Relaxed structures from a DFT study of B on C's site at the 30° Shockley partial in C (Fd-3m)

They can include metastable forms and reference structures, such as a clean host or a free molecule. Learned potentials proposed many of the starting structures, and made any amorphous part.

The defect in the dipole's cell (BC575, net moment 0.8 μB), relaxed in r2SCAN:
576
Lattice="13.4648 -12.3769 0.6472 12.7765 12.3769 -0.4994 0 0 10.0687" pbc="T T T"
C 7.857 5.917 -0.177
C 10.812 3.853 -0.058
C 16.621 4.382 -0.078
C 12.255 5.91 -0.055
C 16.61 5.913 -0.088
C 9.328 6.43 -0.11
C 13.71 6.421 -0.051
C 18.055 6.431 -0.13
C 9.341 7.985 -0.091
C 9.402 1.783 -0.024
C 13.776 1.8 0.01
C 10.848 2.31 -0.018
C 15.212 2.32 -0.014
C 15.18 3.86 -0.046
C 12.266 4.368 -0.046
C 13.718 7.962 -0.035
C 10.816 8.487 -0.042
C 15.169 8.47 -0.045
C 10.858 10.032 0.009
C 15.192 10.01 -0.008
C 12.33 10.545 0.032
C 8.116 -0.292 0.133
C 12.399 -0.261 0.084
C 9.508 0.237 0.076
C 8.142 -1.854 0.206
C 18.387 -4.37 0.309
C 6.736 -3.942 0.311
C 6.734 -2.455 0.302
B 19.866 -2.244 0.347
C 5.279 -4.429 0.373
C 19.855 -3.866 0.381
C 3.85 -1.86 0.467
C 21.415 -1.759 0.62
C 3.884 -0.282 0.56
C 2.503 0.25 0.624
C 2.628 1.815 0.744
C 25.878 -0.263 0.764
C 24.46 0.266 0.801
C 4.128 2.316 0.805
C 21.521 -0.215 0.879
C 4.161 3.863 0.865
C 21.668 2.387 0.994
C 21.683 3.911 1.009
C 5.643 4.357 0.979
C 7.124 6.44 1.05
C 20.231 1.901 1.115
C 8.607 3.843 1.139
C 18.789 4.411 1.109
C 18.782 5.931 1.105
C 6.025 -0.437 1.202
C 7.182 1.745 1.155
C 15.949 1.811 1.246
C 8.638 2.294 1.187
C 17.377 2.34 1.2
C 13.002 3.855 1.223
C 17.351 3.878 1.168
C 10.07 4.365 1.178
C 14.449 4.37 1.213
C 10.061 5.914 1.167
C 14.437 5.908 1.203
C 11.525 6.425 1.199
C 15.885 6.422 1.184
C 11.538 7.97 1.217
C 15.888 7.955 1.193
C 13 8.48 1.234
C 14.579 -0.256 1.332
C 18.89 -0.208 1.318
C 11.658 0.251 1.333
C 16.01 0.267 1.304
C 11.593 1.795 1.266
C 13.036 2.313 1.257
C 13.036 10.024 1.278
C 14.492 10.537 1.279
C 11.75 -10.541 1.387
C 13.206 -10.028 1.388
C 13.24 -8.484 1.431
C 14.702 -7.975 1.448
C 13.236 -3.859 1.442
C 13.201 -2.317 1.408
C 10.288 -1.816 1.418
C 14.643 -1.8 1.399
C 10.227 -0.272 1.36
C 7.346 0.202 1.352
C 10.351 -7.96 1.471
C 10.354 -6.426 1.481
C 14.714 -6.43 1.466
C 11.802 -5.913 1.461
C 16.177 -5.92 1.498
C 11.79 -4.375 1.452
C 16.171 -4.37 1.487
C 8.887 -3.883 1.496
C 17.634 -3.849 1.526
C 8.861 -2.345 1.464
C 17.6 -2.295 1.486
C 6.008 -1.909 1.55
C 19.032 -1.741 1.538
C 20.216 0.427 1.465
C 19.118 -6.453 1.62
C 7.457 -5.937 1.559
C 7.45 -4.416 1.556
C 20.594 -4.373 1.682
C 4.557 -3.917 1.656
C 4.572 -2.393 1.671
C 22.079 -3.868 1.799
C 4.736 0.213 1.794
C 22.127 -2.316 1.861
C 23.62 -1.822 1.929
C 1.783 -0.271 1.864
C 0.364 0.258 1.901
C 23.742 -0.254 2.043
C 22.361 0.282 2.106
C 4.864 1.765 2.06
C 22.392 1.858 2.199
C 6.385 2.247 2.304
C 6.385 3.823 2.287
C 20.96 4.423 2.291
C 7.857 5.916 2.342
C 19.505 2.449 2.362
C 19.503 3.936 2.353
C 7.859 4.353 2.358
C 16.623 4.381 2.439
C 16.611 5.914 2.429
C 9.327 6.431 2.408
C 18.057 6.431 2.387
C 9.34 7.986 2.426
C 18.12 0.294 2.532
C 9.393 1.782 2.496
C 13.778 1.801 2.527
C 18.095 1.852 2.459
C 10.845 2.308 2.501
C 15.214 2.32 2.503
C 10.811 3.852 2.46
C 15.182 3.86 2.471
C 12.266 4.367 2.472
C 12.255 5.91 2.462
C 13.711 6.422 2.466
C 13.72 7.964 2.481
C 10.815 8.488 2.477
C 15.174 8.473 2.472
C 10.858 10.033 2.531
C 15.205 10.015 2.508
C 13.913 -10.55 2.633
C 12.405 -0.261 2.6
C 16.729 -0.241 2.588
C 9.468 0.239 2.607
C 13.838 0.257 2.58
C 12.327 10.545 2.555
C 11.049 -10.014 2.673
C 15.385 -10.036 2.656
C 11.072 -8.474 2.71
C 15.424 -8.492 2.707
C 12.522 -7.966 2.7
C 12.529 -6.426 2.715
C 13.983 -5.914 2.72
C 9.618 -4.387 2.742
C 13.972 -4.372 2.711
C 11.058 -3.865 2.711
C 15.425 -3.857 2.723
C 11.026 -2.325 2.678
C 15.386 -2.314 2.685
C 8.119 -1.836 2.728
C 12.461 -1.805 2.655
C 16.826 -1.789 2.691
C 8.024 -0.301 2.661
C 16.899 -7.989 2.756
C 8.184 -6.437 2.794
C 16.912 -6.436 2.775
C 9.629 -5.918 2.752
C 18.383 -5.925 2.841
C 18.383 -4.36 2.823
C 6.717 -3.9 2.833
C 6.701 -2.354 2.824
C 5.277 -4.42 2.891
C 19.858 -3.832 2.89
C 19.855 -2.26 2.871
C 3.885 -1.859 2.982
C 21.399 -1.779 3.107
C 3.989 -0.301 3.065
C 2.55 0.246 3.124
C 20.271 0.428 3.172
C 25.869 -0.262 3.293
C 21.585 -0.222 3.321
C 24.449 0.268 3.33
C 2.64 1.811 3.255
C 4.134 2.309 3.318
C 4.164 3.861 3.379
C 20.257 1.901 3.538
C 21.679 2.395 3.492
C 21.687 3.915 3.521
C 5.645 4.357 3.494
C 18.788 4.412 3.636
C 18.782 5.931 3.63
C 7.121 6.446 3.562
C 7.16 1.738 3.682
C 8.631 2.288 3.707
C 17.374 2.342 3.723
C 8.603 3.839 3.657
C 13.003 3.855 3.739
C 17.35 3.879 3.691
C 10.068 4.363 3.696
C 14.449 4.37 3.729
C 10.061 5.913 3.684
C 14.437 5.908 3.72
C 11.526 6.424 3.716
C 15.883 6.421 3.701
C 11.538 7.969 3.734
C 15.887 7.953 3.712
C 18.968 -0.205 3.761
C 11.662 0.251 3.842
C 16.002 0.266 3.831
C 11.595 1.796 3.781
C 15.947 1.812 3.769
C 13.037 2.313 3.773
C 13.002 8.479 3.75
C 13.039 10.023 3.793
C 14.496 10.537 3.793
C 11.747 -10.541 3.908
C 13.204 -10.027 3.908
C 13.239 -8.483 3.949
C 13.199 -2.317 3.927
C 10.289 -1.816 3.93
C 14.639 -1.8 3.919
C 10.234 -0.27 3.868
C 14.574 -0.256 3.857
C 7.27 0.201 3.936
C 10.353 -7.957 3.987
C 14.702 -7.973 3.966
C 10.355 -6.425 3.998
C 14.714 -6.428 3.984
C 11.802 -5.913 3.979
C 16.178 -5.917 4.015
C 11.789 -4.375 3.97
C 16.171 -4.368 4.003
C 8.887 -3.883 4.007
C 13.235 -3.859 3.96
C 17.636 -3.846 4.042
C 8.863 -2.345 3.976
C 17.606 -2.294 3.992
C 19.079 -1.744 4.018
C 19.119 -6.451 4.136
C 7.457 -5.937 4.069
C 7.451 -4.417 4.063
C 20.594 -4.361 4.202
C 4.553 -3.92 4.178
C 4.562 -2.4 4.208
C 5.983 -1.906 4.16
C 22.075 -3.865 4.319
C 22.106 -2.312 4.38
C 23.602 -1.816 4.444
C 1.795 -0.272 4.37
C 4.657 0.219 4.378
C 0.374 0.258 4.408
C 5.969 -0.434 4.524
C 23.692 -0.25 4.576
C 22.251 0.296 4.634
C 4.843 1.775 4.589
C 22.355 1.855 4.718
C 6.377 2.259 4.824
C 6.381 3.827 4.805
C 20.962 4.415 4.808
C 19.538 2.349 4.874
C 19.522 3.894 4.866
C 7.857 4.355 4.874
C 7.856 5.92 4.857
C 16.61 5.914 4.946
C 9.327 6.431 4.924
C 18.055 6.432 4.904
C 9.34 7.985 4.943
C 18.214 0.297 5.036
C 9.402 1.783 5.01
C 13.775 1.801 5.044
C 18.119 1.832 4.969
C 10.848 2.31 5.017
C 15.211 2.321 5.021
C 10.812 3.853 4.976
C 15.18 3.861 4.988
C 12.266 4.368 4.989
C 16.62 4.383 4.956
C 12.256 5.91 4.98
C 13.71 6.421 4.984
C 13.719 7.962 4.999
C 10.816 8.487 4.992
C 15.169 8.47 4.99
C 10.856 10.032 5.043
C 15.193 10.01 5.027
C 13.917 -10.55 5.147
C 12.398 -0.261 5.119
C 16.769 -0.244 5.091
C 9.508 0.237 5.111
C 13.83 0.257 5.098
C 12.329 10.546 5.067
C 11.035 -10.02 5.192
C 15.388 -10.037 5.171
C 11.066 -8.478 5.228
C 15.426 -8.493 5.222
C 12.519 -7.968 5.218
C 12.528 -6.427 5.233
C 13.983 -5.915 5.237
C 13.972 -4.372 5.228
C 11.055 -3.865 5.228
C 15.427 -3.856 5.24
C 11.022 -2.324 5.196
C 15.392 -2.312 5.198
C 8.142 -1.854 5.24
C 12.457 -1.805 5.173
C 16.843 -1.787 5.203
C 8.116 -0.292 5.168
C 16.9 -7.99 5.272
C 8.182 -6.436 5.311
C 16.912 -6.436 5.291
C 9.627 -5.919 5.27
C 9.615 -4.386 5.26
C 18.382 -4.36 5.342
C 6.736 -3.942 5.346
C 6.734 -2.455 5.337
C 18.383 -5.924 5.358
C 5.28 -4.429 5.407
C 19.855 -3.829 5.411
C 19.853 -2.251 5.391
C 3.851 -1.86 5.502
C 21.376 -1.771 5.638
C 3.884 -0.282 5.595
C 2.503 0.251 5.659
C 25.878 -0.263 5.798
C 24.458 0.266 5.835
C 2.628 1.815 5.778
C 4.129 2.317 5.84
C 21.504 -0.218 5.906
C 4.161 3.864 5.899
C 21.668 2.387 6.028
C 21.683 3.912 6.043
C 5.643 4.359 6.013
C 20.231 1.904 6.148
C 18.788 4.411 6.143
C 18.782 5.931 6.139
C 7.121 6.446 6.079
C 6.025 -0.437 6.236
C 7.182 1.745 6.189
C 8.638 2.294 6.221
C 17.376 2.343 6.232
C 8.607 3.842 6.172
C 17.351 3.879 6.201
C 10.069 4.365 6.212
C 14.449 4.37 6.247
C 10.061 5.914 6.202
C 14.437 5.908 6.238
C 11.525 6.425 6.233
C 15.885 6.422 6.218
C 15.888 7.955 6.228
C 18.891 -0.206 6.343
C 16.008 0.268 6.337
C 11.593 1.795 6.3
C 15.949 1.811 6.279
C 13.036 2.313 6.291
C 13.002 3.855 6.257
C 11.537 7.97 6.252
C 13.001 8.48 6.268
C 13.036 10.024 6.311
C 14.493 10.537 6.313
C 11.749 -10.542 6.421
C 13.206 -10.028 6.422
C 13.2 -2.317 6.441
C 14.642 -1.8 6.433
C 10.227 -0.272 6.395
C 14.578 -0.256 6.365
C 7.346 0.202 6.386
C 11.658 0.251 6.368
C 13.24 -8.484 6.465
C 10.351 -7.96 6.506
C 14.702 -7.975 6.482
C 10.354 -6.427 6.515
C 14.714 -6.429 6.501
C 11.802 -5.913 6.496
C 16.178 -5.919 6.532
C 11.789 -4.375 6.486
C 16.17 -4.37 6.521
C 8.886 -3.883 6.53
C 13.235 -3.859 6.476
C 8.861 -2.345 6.499
C 17.6 -2.3 6.51
C 10.288 -1.816 6.453
C 19.058 -1.751 6.537
C 20.214 0.431 6.497
C 7.456 -5.936 6.594
C 7.45 -4.416 6.59
C 17.632 -3.848 6.561
C 6.008 -1.909 6.584
C 19.118 -6.451 6.654
C 20.595 -4.362 6.722
C 4.557 -3.917 6.691
C 4.572 -2.393 6.706
C 22.078 -3.868 6.835
C 4.737 0.213 6.828
C 22.111 -2.32 6.896
C 1.783 -0.271 6.898
C 0.364 0.258 6.935
C 23.613 -1.821 6.956
C 23.737 -0.255 7.076
C 22.354 0.275 7.141
C 4.864 1.765 7.094
C 22.389 1.855 7.232
C 6.385 2.247 7.338
C 6.384 3.823 7.321
C 20.96 4.423 7.326
C 19.504 2.449 7.395
C 19.503 3.936 7.387
C 7.859 4.352 7.39
C 7.857 5.915 7.373
C 9.327 6.431 7.442
C 18.057 6.431 7.422
C 9.393 1.782 7.53
C 18.094 1.851 7.488
C 10.845 2.308 7.535
C 15.214 2.32 7.537
C 10.811 3.852 7.494
C 15.182 3.86 7.505
C 12.266 4.367 7.506
C 16.623 4.381 7.473
C 12.255 5.91 7.497
C 16.611 5.914 7.463
C 13.711 6.422 7.501
C 9.339 7.986 7.463
C 13.72 7.963 7.516
C 10.815 8.488 7.511
C 15.174 8.473 7.506
C 15.205 10.015 7.542
C 12.405 -0.261 7.635
C 16.728 -0.241 7.619
C 9.468 0.239 7.641
C 13.838 0.257 7.614
C 18.119 0.295 7.56
C 13.778 1.801 7.561
C 10.858 10.033 7.561
C 12.327 10.545 7.585
C 13.912 -10.55 7.667
C 11.048 -10.016 7.707
C 15.385 -10.036 7.691
C 11.071 -8.475 7.744
C 15.424 -8.492 7.742
C 12.521 -7.967 7.735
C 12.529 -6.426 7.75
C 13.972 -4.372 7.745
C 11.058 -3.865 7.745
C 11.026 -2.325 7.712
C 15.387 -2.314 7.714
C 12.461 -1.805 7.689
C 16.829 -1.789 7.72
C 8.024 -0.301 7.696
C 16.899 -7.989 7.791
C 8.184 -6.437 7.829
C 16.912 -6.436 7.809
C 9.629 -5.918 7.787
C 13.984 -5.914 7.754
C 9.618 -4.387 7.777
C 15.426 -3.857 7.757
C 8.119 -1.836 7.762
C 18.383 -5.924 7.876
C 5.277 -4.42 7.925
C 18.383 -4.36 7.86
C 6.717 -3.899 7.867
C 19.857 -3.831 7.931
C 6.701 -2.354 7.858
C 19.853 -2.258 7.901
C 3.885 -1.859 8.016
C 21.396 -1.781 8.146
C 3.989 -0.302 8.099
C 2.55 0.245 8.158
C 20.266 0.426 8.207
C 25.868 -0.263 8.326
C 2.639 1.81 8.289
C 21.579 -0.226 8.359
C 24.447 0.267 8.364
C 4.133 2.309 8.352
C 4.164 3.86 8.413
C 21.677 2.394 8.526
C 5.644 4.356 8.528
C 20.255 1.899 8.572
C 21.686 3.915 8.555
C 7.124 6.44 8.592
C 7.16 1.738 8.716
C 8.631 2.288 8.741
C 8.603 3.84 8.691
C 17.351 3.878 8.725
C 10.068 4.363 8.73
C 18.788 4.411 8.67
C 10.061 5.913 8.719
C 18.782 5.931 8.664
C 11.526 6.424 8.75
C 15.884 6.421 8.735
C 15.887 7.952 8.746
C 18.956 -0.203 8.78
C 11.595 1.796 8.815
C 15.948 1.811 8.803
C 13.037 2.313 8.807
C 17.375 2.34 8.756
C 13.003 3.855 8.774
C 14.449 4.37 8.764
C 14.437 5.908 8.755
C 11.538 7.969 8.768
C 13.001 8.479 8.784
C 13.038 10.023 8.826
C 14.495 10.537 8.826
C 11.746 -10.541 8.942
C 13.204 -10.027 8.942
C 10.234 -0.27 8.902
C 14.575 -0.256 8.891
C 11.662 0.251 8.876
C 16.003 0.266 8.865
C 13.239 -8.484 8.984
C 10.353 -7.958 9.021
C 14.702 -7.974 9
C 10.355 -6.426 9.032
C 14.714 -6.429 9.018
C 11.802 -5.913 9.013
C 16.178 -5.918 9.049
C 11.79 -4.374 9.004
C 16.173 -4.367 9.038
C 8.887 -3.883 9.042
C 13.236 -3.859 8.994
C 8.863 -2.345 9.01
C 13.201 -2.317 8.96
C 17.606 -2.287 9.017
C 10.29 -1.816 8.964
C 14.642 -1.8 8.952
C 19.058 -1.724 9.026
C 7.27 0.201 8.971
C 7.457 -5.937 9.103
C 7.451 -4.417 9.097
C 17.639 -3.844 9.078
C 19.119 -6.453 9.171
C 20.595 -4.374 9.242
C 4.553 -3.92 9.213
C 4.562 -2.4 9.242
C 5.983 -1.906 9.195
C 22.075 -3.865 9.357
C 22.118 -2.308 9.423
C 1.794 -0.272 9.404
C 4.657 0.219 9.412
C 0.374 0.258 9.441
C 23.608 -1.817 9.473
C 5.969 -0.434 9.559
C 23.693 -0.251 9.609
C 4.843 1.775 9.623
C 22.252 0.297 9.672
C 22.356 1.855 9.752
C 6.381 3.827 9.839
C 20.962 4.414 9.842
C 6.377 2.258 9.859
C 19.538 2.346 9.91
C 19.522 3.893 9.9
C 7.857 4.354 9.909
C 18.119 1.829 10.004
C 16.77 -0.244 10.126
C 13.831 0.256 10.133
C 18.213 0.295 10.07
C 13.916 -10.551 10.181
C 11.035 -10.02 10.226
C 15.388 -10.038 10.205
C 11.023 -2.324 10.23
C 15.395 -2.311 10.233
C 12.459 -1.805 10.207
C 16.846 -1.786 10.237
C 11.066 -8.478 10.262
C 15.425 -8.494 10.257
C 12.52 -7.968 10.252
C 16.898 -7.992 10.307
C 8.182 -6.437 10.346
C 12.529 -6.426 10.267
C 16.911 -6.441 10.326
C 9.627 -5.919 10.304
C 13.984 -5.914 10.271
C 9.615 -4.386 10.294
C 13.974 -4.371 10.262
C 11.056 -3.865 10.262
C 15.43 -3.856 10.274
C 18.377 -5.931 10.393
